Relaxed structures from a DFT study of the gas-phase ligand exchange Ru(acac)2(CO)2 + SiH2Cl2 → Ru(acac)Cl(CO)2 + SiH2ClOC(CH3)(CHC(CH3)(O)); acac: acetylacetonate

They can include metastable forms and fragments. Learned potentials proposed many of the starting structures.

A free molecule (7 C, 1 Cl, 7 H, 4 O and 1 Ru atoms, singlet), relaxed in ωB97X-D3(BJ):
20
pbc="F F F"
Ru 0.781 1.707 0.69
C -2.675 -0.229 -1.07
H -2.874 0.496 -1.875
H -3.363 0.005 -0.243
H -2.873 -1.244 -1.436
C -1.255 -0.053 -0.594
O -0.987 1.12 -0.166
C -0.359 -1.13 -0.666
H -0.743 -2.076 -1.047
C 1.016 -1.06 -0.378
C 1.896 -2.257 -0.628
H 2.69 -1.971 -1.335
H 2.389 -2.539 0.315
H 1.339 -3.114 -1.026
O 1.629 -0.038 0.075
C 0.418 1.186 2.377
O 0.216 0.837 3.447
C 0.11 3.428 1.099
O -0.277 4.467 1.35
Cl 2.924 2.466 1.11

The products' complex (12 C, 2 Cl, 16 H, 6 O, 1 Ru and 1 Si atoms, singlet), relaxed in ωB97X-D3(BJ):
38
pbc="F F F"
Ru -1.486 0.629 1.266
C -0.832 -3.44 -0.134
H -1.513 -4.248 -0.43
H -0.156 -3.219 -0.977
H -0.212 -3.765 0.714
C -1.564 -2.17 0.234
O -0.842 -1.284 0.787
C -2.934 -2.065 -0.067
H -3.403 -2.928 -0.538
C -3.757 -0.953 0.182
C -5.217 -1.017 -0.201
H -5.423 -0.228 -0.94
H -5.832 -0.803 0.687
H -5.5 -1.992 -0.618
O -3.409 0.149 0.71
C 2.461 -1.431 -0.009
H 2.29 -2.102 -0.866
H 3.38 -1.717 0.515
H 1.588 -1.511 0.659
C 2.511 -0.025 -0.497
O 1.449 0.348 -1.159
C 3.605 0.807 -0.308
H 4.468 0.443 0.245
C 3.631 2.082 -0.897
C 4.847 2.955 -0.836
H 4.601 3.853 -0.248
H 5.104 3.289 -1.853
H 5.703 2.443 -0.38
O 2.63 2.561 -1.531
C -1.971 2.411 1.607
O -2.245 3.5 1.801
C -1.754 0.159 3.037
O -1.906 -0.141 4.127
Cl 0.773 1.147 1.807
Si 0.9 1.953 -1.431
H 0.647 2.192 -2.858
H 0.59 2.984 -0.438
Cl -1.221 1.134 -1.162
